Relaxed structures from a DFT study of interstitial Si at the Si core of the basal 30° Shockley partial in SiC (P63mc)

They can include metastable forms and reference structures, such as a clean host or a free molecule. Learned potentials proposed many of the starting structures, and made any amorphous part.

The defect in the dipole's cell (C448Si449), relaxed in r2SCAN:
897
Lattice="19.1785 -20.1684 -0.681 18.2296 20.1684 0.7312 0 0 12.3107" pbc="T T T"
Si 11.865 0.265 0.042
C 19.023 -2.831 0.148
C 24.19 -2.798 0.122
Si 20.776 -2.191 0.116
Si 25.659 -1.769 0.121
C 15.384 -0.329 0.079
C 17.277 -17.955 0.199
Si 20.839 -17.332 0.201
C 20.886 -5.349 0.235
Si 19.092 -4.726 0.222
Si 15.479 -2.218 0.186
C 15.555 -15.433 0.287
C 20.889 -15.442 0.252
Si 19.115 -14.809 0.262
C 19.141 -12.913 0.291
C 24.501 -12.93 0.317
Si 15.585 -12.287 0.323
Si 20.925 -12.291 0.293
C 15.592 -10.403 0.322
C 20.931 -10.398 0.303
Si 17.368 -9.772 0.3
Si 22.712 -9.766 0.326
C 17.359 -7.878 0.28
C 22.702 -7.862 0.319
Si 15.579 -7.261 0.294
Si 20.913 -7.243 0.281
C 15.557 -5.375 0.266
Si 13.777 -4.756 0.307
Si 24.457 -4.695 0.274
C 13.733 -2.863 0.271
Si 10.248 -2.319 0.334
C 13.807 -12.902 0.361
C 10.258 -10.39 0.422
C 26.288 -10.413 0.394
Si 12.037 -9.774 0.372
C 12.033 -7.892 0.352
Si 10.254 -7.285 0.413
Si 26.275 -7.249 0.43
C 10.25 -5.414 0.418
C 26.264 -5.343 0.428
Si 28.074 -9.783 0.464
C 28.072 -7.874 0.498
Si 8.481 -4.784 0.494
C 8.487 -2.906 0.535
C 31.709 -5.369 0.62
Si 29.937 -4.721 0.582
Si 8.667 0.247 0.592
C 3.229 -2.844 0.672
C 30.076 -2.823 0.705
Si 5.004 -2.221 0.653
Si 31.844 -2.197 0.749
C 27.211 -2.049 0.825
C 5.078 -0.327 0.752
Si 3.331 0.313 0.783
C 31.914 -0.296 0.865
Si 35.436 0.322 0.851
Si 30.176 0.37 0.942
C 3.429 2.203 0.878
Si 7.051 2.786 0.941
C 8.848 2.114 0.99
C 30.217 2.258 1.037
Si 33.745 2.847 0.968
C 7.09 4.683 0.999
Si 5.303 5.335 0.968
Si 7.112 7.853 1.046
Si 28.475 2.954 1.126
Si 10.697 5.293 1.124
Si 32.019 5.377 1.068
C 10.692 7.206 1.129
C 28.489 4.818 1.153
Si 26.712 5.423 1.225
C 26.709 7.3 1.222
Si 12.476 7.844 1.211
Si 28.489 7.905 1.165
C 12.474 9.74 1.225
Si 24.929 10.402 1.222
C 24.933 12.282 1.22
C 24.976 2.311 1.309
C 12.495 4.681 1.258
C 23.172 4.773 1.308
Si 16.073 5.35 1.324
Si 21.396 5.385 1.331
C 16.052 7.245 1.284
C 21.381 7.274 1.302
Si 17.827 7.878 1.302
Si 23.154 7.902 1.276
C 17.822 9.765 1.294
C 23.151 9.78 1.261
Si 14.258 10.382 1.268
Si 19.601 10.402 1.292
C 14.273 12.281 1.292
C 19.613 12.293 1.301
Si 12.495 12.907 1.264
Si 17.839 12.914 1.314
Si 23.164 12.91 1.268
C 17.869 14.803 1.349
C 23.181 14.793 1.302
Si 21.419 15.432 1.341
Si 25.034 0.442 1.424
C 14.335 2.19 1.416
C 19.695 2.223 1.413
Si 12.52 2.785 1.351
Si 17.908 2.841 1.416
Si 23.205 2.893 1.355
C 17.86 4.729 1.351
Si 16.101 15.436 1.354
C 16.16 17.332 1.42
Si 17.943 17.964 1.43
C 23.315 -0.274 1.502
Si 19.787 0.328 1.519
C 18.017 19.86 1.505
C 18.043 -0.318 1.563
Si 14.443 0.299 1.593
C 19.937 -17.958 1.727
Si 18.172 -17.328 1.746
C 16.378 -2.845 1.725
C 21.672 -2.817 1.694
Si 18.129 -2.207 1.677
Si 23.418 -2.166 1.694
C 12.656 -0.352 1.689
C 18.218 -15.438 1.797
Si 16.449 -14.804 1.825
Si 21.793 -14.816 1.8
C 21.818 -12.918 1.83
Si 18.252 -12.29 1.834
C 18.259 -10.401 1.838
Si 20.037 -9.768 1.837
C 14.693 -7.881 1.842
C 20.027 -7.871 1.821
Si 18.243 -7.252 1.812
C 18.217 -5.363 1.774
C 23.572 -5.332 1.816
Si 16.433 -4.738 1.787
Si 21.765 -4.716 1.772
Si 12.821 -2.234 1.803
C 16.472 -12.912 1.854
Si 12.924 -12.276 1.91
Si 23.605 -12.299 1.854
C 12.928 -10.398 1.902
C 23.606 -10.403 1.872
Si 14.702 -9.772 1.863
Si 25.39 -9.777 1.928
C 25.378 -7.873 1.947
Si 12.912 -7.266 1.879
Si 23.593 -7.235 1.864
C 12.891 -5.38 1.862
Si 11.112 -4.758 1.94
C 11.063 -2.832 1.948
Si 9.366 -9.773 1.969
C 9.364 -7.898 1.958
Si 7.593 -7.275 2.019
C 7.601 -5.4 2.043
Si 27.246 -4.736 1.977
C 27.451 -2.867 2.04
Si 28.993 -7.256 2.055
C 29.026 -5.368 2.085
Si 5.844 -4.749 2.106
Si 7.667 -2.259 2.117
Si 32.613 -4.731 2.187
C 5.881 -2.856 2.166
Si 2.36 -2.208 2.223
C 7.828 -0.367 2.195
C 32.697 -2.834 2.281
Si 29.188 -2.185 2.256
Si 34.475 -2.202 2.296
C 2.429 -0.313 2.3
Si 0.677 0.32 2.325
Si 6.029 0.287 2.28
Si 27.633 0.509 2.316
C 34.545 -0.305 2.384
Si 32.787 0.332 2.424
C 6.127 2.174 2.447
Si 4.346 2.819 2.434
C 29.293 -0.3 2.477
C 32.855 2.223 2.506
C 4.395 4.712 2.491
Si 9.779 2.726 2.62
Si 31.101 2.87 2.572
C 9.79 4.643 2.628
C 31.13 4.756 2.615
Si 8.001 5.306 2.563
C 8.009 7.216 2.59
C 27.617 2.345 2.692
Si 29.37 5.415 2.684
C 29.377 7.294 2.695
Si 9.795 7.842 2.659
C 9.794 9.745 2.691
Si 25.858 2.933 2.811
C 25.831 4.803 2.787
Si 13.393 5.327 2.8
Si 24.055 5.405 2.831
C 13.377 7.226 2.765
C 18.72 7.258 2.847
C 24.044 7.288 2.812
Si 15.156 7.863 2.813
Si 20.493 7.889 2.841
Si 25.82 7.907 2.768
C 15.151 9.754 2.812
C 20.489 9.774 2.828
C 25.817 9.78 2.752
Si 11.581 10.377 2.756
Si 16.932 10.393 2.832
Si 22.265 10.406 2.806
C 11.593 12.277 2.787
C 16.945 12.288 2.849
C 22.274 12.293 2.81
Si 15.169 12.909 2.842
Si 20.503 12.916 2.841
C 26.045 -0.272 2.943
C 11.604 2.135 2.893
C 22.341 2.242 2.911
Si 15.232 2.825 2.943
Si 20.564 2.857 2.938
C 15.187 4.713 2.864
C 20.521 4.743 2.882
Si 18.74 5.365 2.883
C 15.204 14.8 2.879
C 20.528 14.802 2.875
Si 18.763 15.436 2.897
Si 22.422 0.35 3.026
C 17.028 2.209 2.964
C 18.812 17.33 2.958
C 15.392 -0.333 3.123
C 20.679 -0.304 3.077
Si 17.134 0.314 3.076
C 19.024 -2.832 3.234
C 24.46 -2.797 3.218
Si 20.779 -2.192 3.208
C 17.278 -17.955 3.278
Si 20.841 -17.332 3.277
C 20.89 -15.442 3.33
Si 19.116 -14.809 3.34
C 15.557 -5.376 3.34
C 20.885 -5.354 3.316
Si 19.092 -4.728 3.302
Si 24.485 -4.701 3.349
C 13.733 -2.867 3.327
Si 15.478 -2.221 3.251
Si 26.279 -2.148 3.3
Si 11.786 0.254 3.29
C 15.557 -15.432 3.365
C 13.808 -12.901 3.439
C 19.141 -12.913 3.369
C 24.5 -12.927 3.395
Si 15.586 -12.287 3.399
Si 20.925 -12.291 3.37
C 15.592 -10.403 3.397
C 20.93 -10.399 3.38
Si 12.038 -9.773 3.447
Si 17.368 -9.772 3.377
Si 22.712 -9.767 3.404
C 12.034 -7.892 3.429
C 17.359 -7.879 3.356
C 22.7 -7.864 3.397
Si 15.579 -7.261 3.371
Si 20.912 -7.246 3.36
Si 13.777 -4.758 3.379
C 10.258 -10.387 3.5
C 26.29 -10.414 3.473
Si 28.076 -9.78 3.541
Si 10.254 -7.287 3.481
Si 26.287 -7.237 3.495
C 10.248 -5.416 3.488
C 26.287 -5.336 3.475
C 28.075 -7.87 3.573
Si 8.478 -4.79 3.583
C 8.474 -2.917 3.645
Si 10.226 -2.317 3.595
C 31.703 -5.364 3.701
Si 29.933 -4.713 3.667
C 3.231 -2.844 3.743
Si 5.007 -2.221 3.722
C 30.038 -2.82 3.79
Si 31.811 -2.192 3.83
C 5.088 -0.326 3.795
Si 3.336 0.313 3.84
Si 8.592 0.262 3.841
Si 35.439 0.323 3.931
C 31.882 -0.292 3.955
Si 30.117 0.355 4.02
C 3.432 2.202 3.953
Si 7.037 2.801 4.026
Si 33.747 2.848 4.047
Si 5.3 5.341 4.046
C 8.812 2.137 4.086
C 30.212 2.243 4.113
C 7.082 4.693 4.079
Si 32.021 5.378 4.146
Si 7.113 7.853 4.125
C 10.215 -0.508 4.157
Si 28.474 2.92 4.213
C 28.487 4.8 4.234
Si 10.699 5.294 4.199
C 10.692 7.207 4.206
Si 28.49 7.909 4.242
C 12.5 4.686 4.33
Si 26.716 5.424 4.305
C 26.712 7.302 4.3
Si 12.476 7.847 4.289
C 12.472 9.745 4.305
C 23.152 9.78 4.338
Si 14.257 10.384 4.346
Si 24.929 10.403 4.299
C 24.933 12.284 4.296
Si 12.49 12.912 4.342
Si 23.164 12.911 4.344
C 24.994 2.261 4.363
Si 12.532 2.795 4.422
Si 23.219 2.872 4.424
C 17.858 4.728 4.429
C 23.18 4.76 4.384
Si 16.071 5.349 4.402
Si 21.402 5.379 4.408
C 16.052 7.245 4.362
C 21.384 7.27 4.38
Si 17.827 7.877 4.38
Si 23.155 7.902 4.353
C 17.822 9.765 4.372
Si 19.601 10.401 4.369
C 14.269 12.284 4.371
C 19.613 12.293 4.38
Si 17.839 12.914 4.392
C 17.87 14.803 4.428
C 23.182 14.793 4.374
Si 16.102 15.436 4.434
Si 21.42 15.432 4.416
Si 25.112 0.364 4.459
C 14.35 2.192 4.488
C 19.689 2.222 4.49
Si 17.903 2.84 4.494
C 16.165 17.331 4.505
Si 17.946 17.964 4.511
C 18.022 -0.317 4.641
C 23.353 -0.286 4.554
Si 19.774 0.328 4.595
C 18.018 19.86 4.586
C 21.726 -2.818 4.749
Si 23.504 -2.173 4.729
C 12.84 -0.367 4.745
Si 14.526 0.298 4.654
C 19.941 -17.959 4.804
Si 18.175 -17.328 4.823
Si 21.778 -4.717 4.842
C 16.365 -2.842 4.803
Si 18.119 -2.206 4.753
C 18.219 -15.438 4.874
Si 16.449 -14.803 4.903
Si 21.79 -14.812 4.879
C 16.472 -12.91 4.931
C 21.817 -12.915 4.908
Si 18.252 -12.29 4.912
Si 23.606 -12.298 4.932
C 18.258 -10.402 4.916
C 23.608 -10.401 4.95
Si 14.707 -9.777 4.941
Si 20.036 -9.769 4.915
C 14.704 -7.894 4.92
C 20.024 -7.873 4.899
Si 18.24 -7.254 4.889
Si 23.596 -7.236 4.939
C 12.925 -5.419 4.939
C 18.212 -5.365 4.851
C 23.58 -5.337 4.888
Si 16.426 -4.737 4.864
C 27.216 -2.744 4.933
Si 12.865 -2.261 4.875
Si 12.925 -12.272 4.986
C 12.929 -10.395 4.98
Si 9.368 -9.769 5.047
Si 25.394 -9.771 5.002
C 9.367 -7.889 5.036
C 25.385 -7.862 5.016
Si 12.929 -7.286 4.956
Si 11.152 -4.838 5.014
Si 27.199 -4.671 5.013
C 11.162 -3.009 5.017
Si 7.592 -7.277 5.098
Si 28.974 -7.232 5.131
C 7.594 -5.405 5.124
C 28.987 -5.327 5.161
Si 5.834 -4.755 5.184
C 5.848 -2.869 5.245
Si 7.604 -2.251 5.199
Si 32.606 -4.726 5.265
Si 2.37 -2.208 5.301
Si 29.055 -2.154 5.268
C 7.616 -0.358 5.296
C 32.682 -2.831 5.352
Si 34.467 -2.201 5.372
C 2.449 -0.312 5.376
Si 0.688 0.319 5.402
Si 5.932 0.303 5.371
C 29.175 -0.264 5.533
C 34.543 -0.304 5.458
Si 32.787 0.333 5.491
C 6.103 2.188 5.528
Si 4.336 2.831 5.514
C 32.855 2.223 5.582
Si 31.1 2.865 5.643
C 4.389 4.72 5.569
Si 8.003 5.306 5.64
Si 9.798 2.738 5.687
C 9.796 4.65 5.705
C 31.13 4.754 5.689
C 8.01 7.216 5.668
Si 9.795 7.843 5.737
C 27.59 2.375 5.767
Si 29.374 5.421 5.753
C 13.375 7.226 5.843
C 29.379 7.298 5.769
Si 25.819 7.911 5.843
C 9.792 9.749 5.769
C 25.818 9.784 5.829
Si 11.575 10.387 5.833
C 10.242 -0.516 5.896
Si 25.835 2.939 5.87
C 15.185 4.713 5.944
C 25.822 4.807 5.858
Si 13.39 5.324 5.88
Si 24.05 5.409 5.907
C 18.721 7.258 5.924
C 24.043 7.292 5.889
Si 15.154 7.864 5.891
Si 20.493 7.889 5.917
C 15.149 9.756 5.89
C 20.489 9.774 5.905
Si 16.931 10.394 5.909
Si 22.266 10.407 5.883
C 11.579 12.295 5.865
C 16.943 12.289 5.926
C 22.275 12.294 5.887
Si 15.165 12.912 5.92
Si 20.504 12.917 5.918
C 25.942 -0.278 6.014
C 11.635 2.153 5.953
C 17.023 2.209 6.045
C 22.345 2.237 5.979
Si 15.226 2.824 6.024
Si 20.565 2.855 6.01
C 20.522 4.742 5.958
Si 18.741 5.365 5.959
C 15.199 14.803 5.958
C 20.531 14.803 5.952
Si 18.766 15.437 5.975
C 18.82 17.331 6.036
C 20.683 -0.306 6.138
Si 22.432 0.343 6.075
Si 27.592 0.555 6.13
C 15.38 -0.329 6.232
Si 11.864 0.265 6.197
Si 17.126 0.315 6.171
C 19.031 -2.833 6.296
C 24.421 -2.798 6.317
Si 15.474 -2.218 6.339
Si 20.792 -2.195 6.26
Si 26.204 -2.131 6.346
C 17.278 -17.954 6.354
Si 20.84 -17.332 6.356
C 15.556 -15.431 6.442
C 20.889 -15.442 6.408
Si 19.115 -14.808 6.418
C 19.141 -12.913 6.446
Si 20.925 -12.291 6.448
C 17.358 -7.88 6.435
Si 15.579 -7.262 6.449
Si 20.912 -7.246 6.434
C 15.555 -5.376 6.42
C 20.887 -5.355 6.386
Si 19.094 -4.729 6.374
Si 24.47 -4.699 6.43
C 13.73 -2.863 6.425
C 13.807 -12.9 6.515
C 24.502 -12.93 6.472
Si 15.586 -12.287 6.478
C 15.592 -10.403 6.478
C 20.93 -10.4 6.458
C 26.291 -10.414 6.547
Si 12.038 -9.773 6.527
Si 17.367 -9.772 6.455
Si 22.711 -9.767 6.48
C 12.034 -7.892 6.507
C 22.699 -7.865 6.472
C 26.279 -5.305 6.538
Si 13.775 -4.756 6.462
Si 10.247 -2.319 6.49
C 10.259 -10.388 6.577
Si 28.074 -9.773 6.618
Si 10.254 -7.285 6.569
Si 26.284 -7.221 6.563
C 10.25 -5.413 6.573
Si 8.481 -4.784 6.649
C 28.07 -7.859 6.651
Si 29.905 -4.695 6.735
C 8.487 -2.906 6.69
Si 8.667 0.247 6.747
C 31.685 -5.35 6.777
C 3.231 -2.844 6.828
C 29.95 -2.798 6.818
Si 5.006 -2.221 6.809
Si 31.776 -2.192 6.881
C 5.079 -0.327 6.907
Si 3.332 0.313 6.938
C 31.888 -0.295 7.014
Si 35.437 0.324 7.005
C 3.429 2.203 7.034
Si 30.145 0.345 7.085
C 8.848 2.113 7.145
Si 7.051 2.786 7.096
Si 33.747 2.849 7.122
Si 5.304 5.336 7.123
C 30.203 2.246 7.183
C 7.09 4.683 7.155
Si 32.02 5.379 7.221
Si 7.114 7.853 7.201
Si 28.478 2.977 7.287
C 28.491 4.833 7.308
Si 10.697 5.294 7.28
C 10.692 7.208 7.285
Si 28.49 7.908 7.319
C 24.978 2.283 7.429
C 12.495 4.682 7.413
Si 26.712 5.434 7.376
C 16.052 7.246 7.439
C 26.71 7.308 7.374
Si 12.474 7.85 7.366
Si 23.153 7.904 7.43
C 12.469 9.751 7.38
C 17.822 9.766 7.449
C 23.151 9.782 7.416
Si 14.254 10.388 7.423
Si 19.601 10.402 7.446
Si 24.929 10.403 7.377
C 14.262 12.289 7.448
C 24.933 12.283 7.375
Si 12.481 12.922 7.42
Si 23.164 12.91 7.424
Si 25.031 0.395 7.523
Si 12.519 2.785 7.506
Si 23.205 2.884 7.497
C 17.859 4.73 7.505
C 23.173 4.768 7.46
Si 16.072 5.351 7.479
Si 21.396 5.383 7.485
C 21.382 7.273 7.458
Si 17.827 7.878 7.457
C 19.612 12.294 7.456
Si 17.838 12.915 7.469
C 17.869 14.804 7.504
C 23.182 14.793 7.457
Si 16.101 15.438 7.51
Si 21.42 15.432 7.497
C 23.307 -0.283 7.636
C 14.334 2.19 7.572
C 19.69 2.223 7.562
Si 17.905 2.842 7.569
C 16.168 17.332 7.574
Si 17.947 17.965 7.585
C 18.035 -0.319 7.71
Si 14.442 0.299 7.748
Si 19.777 0.328 7.661
C 18.018 19.861 7.66
C 21.688 -2.82 7.819
Si 18.123 -2.208 7.821
Si 23.446 -2.172 7.791
C 12.655 -0.352 7.845
C 19.937 -17.958 7.882
Si 18.173 -17.327 7.901
C 18.216 -5.366 7.925
Si 16.431 -4.739 7.939
Si 21.767 -4.719 7.917
C 16.374 -2.847 7.875
C 18.218 -15.438 7.952
Si 16.449 -14.804 7.981
Si 21.793 -14.816 7.956
C 16.472 -12.911 8.009
C 21.818 -12.918 7.985
Si 18.252 -12.29 7.99
Si 23.605 -12.299 8.009
C 18.259 -10.402 7.993
C 23.606 -10.404 8.026
Si 14.702 -9.771 8.019
Si 20.036 -9.769 7.992
C 14.693 -7.881 7.998
C 20.026 -7.873 7.975
Si 12.912 -7.266 8.034
Si 18.243 -7.254 7.966
Si 23.592 -7.238 8.014
C 12.891 -5.38 8.018
C 23.57 -5.339 7.966
C 27.186 -2.711 7.996
Si 12.82 -2.234 7.958
Si 12.924 -12.274 8.065
C 12.928 -10.397 8.058
Si 9.367 -9.773 8.125
Si 25.39 -9.776 8.072
C 9.365 -7.897 8.113
C 25.378 -7.873 8.077
Si 11.112 -4.758 8.096
Si 27.183 -4.658 8.092
C 11.062 -2.832 8.103
Si 7.593 -7.275 8.174
Si 28.969 -7.224 8.212
C 7.602 -5.4 8.199
C 28.979 -5.31 8.242
Si 5.844 -4.749 8.261
Si 32.603 -4.725 8.337
C 5.881 -2.856 8.322
Si 7.668 -2.259 8.273
C 32.682 -2.828 8.399
Si 2.361 -2.208 8.379
Si 34.467 -2.2 8.434
Si 29.066 -2.148 8.368
C 7.829 -0.367 8.351
Si 6.029 0.287 8.435
C 2.429 -0.313 8.455
C 34.54 -0.303 8.531
Si 0.678 0.321 8.48
Si 27.617 0.566 8.488
C 29.263 -0.278 8.641
Si 32.782 0.335 8.569
C 6.127 2.174 8.603
Si 4.346 2.819 8.589
C 4.395 4.712 8.646
C 32.852 2.225 8.655
Si 31.098 2.873 8.719
Si 8.001 5.306 8.718
C 8.009 7.217 8.745
C 27.605 2.383 8.846
Si 9.779 2.726 8.775
C 9.79 4.643 8.783
C 31.129 4.759 8.764
Si 29.37 5.419 8.843
Si 9.795 7.844 8.814
C 9.791 9.749 8.844
Si 25.839 2.957 8.937
C 25.826 4.819 8.927
C 13.377 7.228 8.918
C 29.377 7.298 8.852
Si 25.819 7.909 8.922
C 25.817 9.782 8.908
Si 11.574 10.389 8.911
C 11.575 12.299 8.944
C 11.604 2.135 9.049
C 15.187 4.714 9.019
C 20.517 4.747 9.036
Si 13.393 5.327 8.954
Si 18.737 5.367 9.036
Si 24.048 5.414 8.982
C 18.719 7.26 9.001
C 24.041 7.295 8.966
Si 15.155 7.865 8.967
Si 20.491 7.892 8.995
C 15.149 9.757 8.966
C 20.488 9.776 8.982
Si 16.931 10.394 8.986
Si 22.265 10.406 8.961
C 16.943 12.29 9.002
C 22.274 12.293 8.965
Si 15.165 12.913 8.996
Si 20.503 12.916 8.996
C 15.197 14.805 9.032
C 20.528 14.802 9.03
C 25.972 -0.164 9.066
C 17.029 2.208 9.119
C 22.332 2.249 9.054
Si 15.232 2.825 9.098
Si 20.557 2.86 9.086
Si 18.764 15.436 9.052
C 18.814 17.33 9.113
C 20.657 -0.305 9.213
Si 17.134 0.313 9.229
Si 22.392 0.355 9.15
Si 20.757 -2.194 9.329
Si 26.071 -2.002 9.309
C 15.392 -0.334 9.277
C 17.277 -17.954 9.431
Si 20.84 -17.333 9.432
C 19.01 -2.834 9.372
C 24.358 -2.781 9.364
Si 15.478 -2.222 9.404
Si 11.786 0.254 9.446
C 15.556 -15.432 9.519
C 20.89 -15.442 9.485
Si 19.115 -14.809 9.495
C 19.141 -12.913 9.524
Si 20.925 -12.291 9.525
C 20.93 -10.399 9.535
Si 17.368 -9.772 9.532
C 17.359 -7.879 9.511
Si 15.58 -7.261 9.527
Si 20.912 -7.247 9.512
C 15.557 -5.376 9.495
C 20.883 -5.355 9.464
Si 13.778 -4.758 9.534
Si 19.089 -4.729 9.452
Si 24.464 -4.697 9.501
C 13.733 -2.867 9.482
C 13.808 -12.901 9.593
C 24.499 -12.927 9.55
Si 15.586 -12.287 9.555
C 15.592 -10.403 9.552
C 26.288 -10.411 9.625
Si 12.037 -9.774 9.603
Si 22.712 -9.767 9.558
C 12.034 -7.892 9.585
C 22.701 -7.865 9.551
Si 10.254 -7.287 9.637
Si 26.273 -7.252 9.622
C 10.248 -5.416 9.644
C 26.259 -5.36 9.588
C 10.258 -10.388 9.656
Si 28.074 -9.78 9.693
C 28.07 -7.869 9.726
Si 8.478 -4.79 9.738
Si 29.922 -4.702 9.819
C 8.475 -2.917 9.801
Si 10.227 -2.317 9.751
C 31.696 -5.36 9.854
C 3.231 -2.844 9.899
C 30.036 -2.805 9.881
Si 5.007 -2.221 9.878
Si 31.816 -2.188 9.94
C 5.088 -0.326 9.95
Si 3.336 0.313 9.995
Si 8.593 0.262 9.997
C 31.888 -0.288 10.098
Si 35.437 0.323 10.082
C 3.432 2.202 10.108
Si 30.134 0.386 10.168
C 8.812 2.138 10.242
Si 7.037 2.802 10.181
Si 33.745 2.848 10.199
C 7.082 4.693 10.234
Si 5.3 5.341 10.202
C 10.216 -0.508 10.313
C 30.212 2.264 10.256
Si 32.02 5.378 10.299
Si 7.112 7.854 10.279
Si 28.465 2.921 10.382
C 28.483 4.802 10.391
Si 10.699 5.294 10.354
C 10.692 7.207 10.36
Si 12.476 7.847 10.441
Si 28.488 7.908 10.399
Si 25.002 0.504 10.538
C 24.957 2.355 10.484
C 12.501 4.686 10.484
C 23.164 4.785 10.537
Si 26.712 5.423 10.459
C 16.051 7.245 10.516
C 21.378 7.278 10.535
C 26.71 7.301 10.455
Si 17.827 7.878 10.535
Si 23.152 7.904 10.509
C 12.472 9.745 10.454
C 17.822 9.766 10.526
C 23.151 9.782 10.494
Si 14.256 10.385 10.5
Si 19.6 10.402 10.524
Si 24.929 10.403 10.455
C 14.267 12.285 10.524
C 19.612 12.294 10.534
C 24.933 12.284 10.452
Si 12.488 12.915 10.498
Si 17.838 12.915 10.546
Si 23.164 12.911 10.499
C 23.182 14.793 10.53
C 14.352 2.191 10.643
C 19.691 2.223 10.645
Si 12.533 2.795 10.577
Si 17.904 2.84 10.649
Si 23.191 2.911 10.569
C 17.858 4.729 10.584
Si 16.071 5.349 10.557
Si 21.391 5.392 10.563
C 17.868 14.804 10.581
Si 16.1 15.437 10.585
Si 21.419 15.432 10.572
C 16.159 17.333 10.648
C 23.292 -0.263 10.681
Si 19.773 0.327 10.747
Si 17.943 17.964 10.661
C 18.017 19.86 10.739
Si 23.372 -2.156 10.83
C 18.022 -0.317 10.796
Si 14.529 0.298 10.81
C 21.645 -2.818 10.882
Si 18.12 -2.206 10.905
C 12.842 -0.367 10.901
C 19.939 -17.959 10.959
Si 18.173 -17.329 10.978
C 18.218 -15.439 11.03
Si 21.79 -14.812 11.034
Si 18.241 -7.252 11.045
C 18.214 -5.363 11.006
C 23.572 -5.332 11.043
Si 16.427 -4.737 11.019
Si 21.761 -4.715 10.994
C 16.366 -2.842 10.958
Si 12.867 -2.261 11.031
Si 16.448 -14.804 11.059
C 16.471 -12.911 11.087
C 21.817 -12.915 11.063
Si 12.924 -12.275 11.142
Si 18.252 -12.289 11.067
Si 23.605 -12.298 11.087
C 12.929 -10.396 11.135
C 18.258 -10.401 11.071
C 23.608 -10.401 11.106
Si 14.707 -9.777 11.097
Si 20.036 -9.768 11.071
C 14.704 -7.894 11.075
C 20.026 -7.871 11.055
Si 12.929 -7.286 11.112
Si 23.594 -7.234 11.093
C 12.925 -5.419 11.095
Si 9.367 -9.769 11.203
Si 25.392 -9.771 11.156
C 9.367 -7.89 11.192
C 25.384 -7.86 11.168
Si 27.188 -4.885 11.178
Si 11.152 -4.838 11.17
C 11.164 -3.009 11.172
Si 27.27 -2.675 11.175
Si 7.591 -7.277 11.253
Si 28.994 -7.267 11.289
C 7.594 -5.405 11.279
C 29.019 -5.382 11.319
Si 5.834 -4.755 11.34
Si 32.61 -4.729 11.414
C 5.848 -2.869 11.401
Si 7.604 -2.251 11.354
C 32.683 -2.83 11.487
Si 2.367 -2.208 11.455
Si 34.468 -2.201 11.516
Si 29.325 -2.049 11.5
C 7.616 -0.358 11.452
C 2.447 -0.312 11.531
Si 5.931 0.303 11.527
C 34.547 -0.305 11.609
Si 0.685 0.319 11.557
Si 32.793 0.333 11.643
C 29.253 -0.193 11.699
C 6.103 2.188 11.683
C 32.855 2.224 11.734
Si 4.336 2.831 11.669
C 4.389 4.72 11.724
Si 9.798 2.739 11.842
Si 31.101 2.87 11.797
C 31.129 4.757 11.844
Si 8.003 5.307 11.795
C 8.009 7.217 11.823
C 27.588 2.334 11.921
C 9.796 4.65 11.859
Si 29.37 5.418 11.911
C 29.377 7.296 11.926
Si 9.795 7.842 11.892
C 9.793 9.746 11.922
Si 25.838 2.931 12.025
C 25.821 4.804 12.015
Si 13.391 5.323 12.035
C 13.375 7.224 11.997
C 24.042 7.293 12.045
Si 15.155 7.863 12.045
Si 25.819 7.909 12
C 15.15 9.754 12.043
C 25.818 9.783 11.986
Si 11.582 10.375 11.989
Si 22.265 10.407 12.039
C 11.594 12.273 12.021
C 22.275 12.294 12.043
C 10.242 -0.516 12.052
C 25.783 -0.021 12.068
C 11.635 2.153 12.108
C 22.349 2.252 12.139
C 15.186 4.712 12.1
C 20.52 4.746 12.114
Si 18.739 5.366 12.115
Si 24.049 5.411 12.063
C 18.719 7.259 12.079
Si 20.491 7.893 12.074
C 20.488 9.776 12.061
Si 16.932 10.393 12.064
C 16.945 12.288 12.08
Si 15.168 12.91 12.073
Si 20.504 12.917 12.074
C 15.202 14.802 12.11
C 20.529 14.803 12.107
Si 18.764 15.437 12.129
Si 22.424 0.358 12.237
C 17.027 2.209 12.202
Si 15.229 2.824 12.179
Si 20.565 2.859 12.168
C 18.815 17.331 12.19
C 20.682 -0.302 12.301
Si 17.131 0.314 12.33
Si 27.573 0.465 12.311
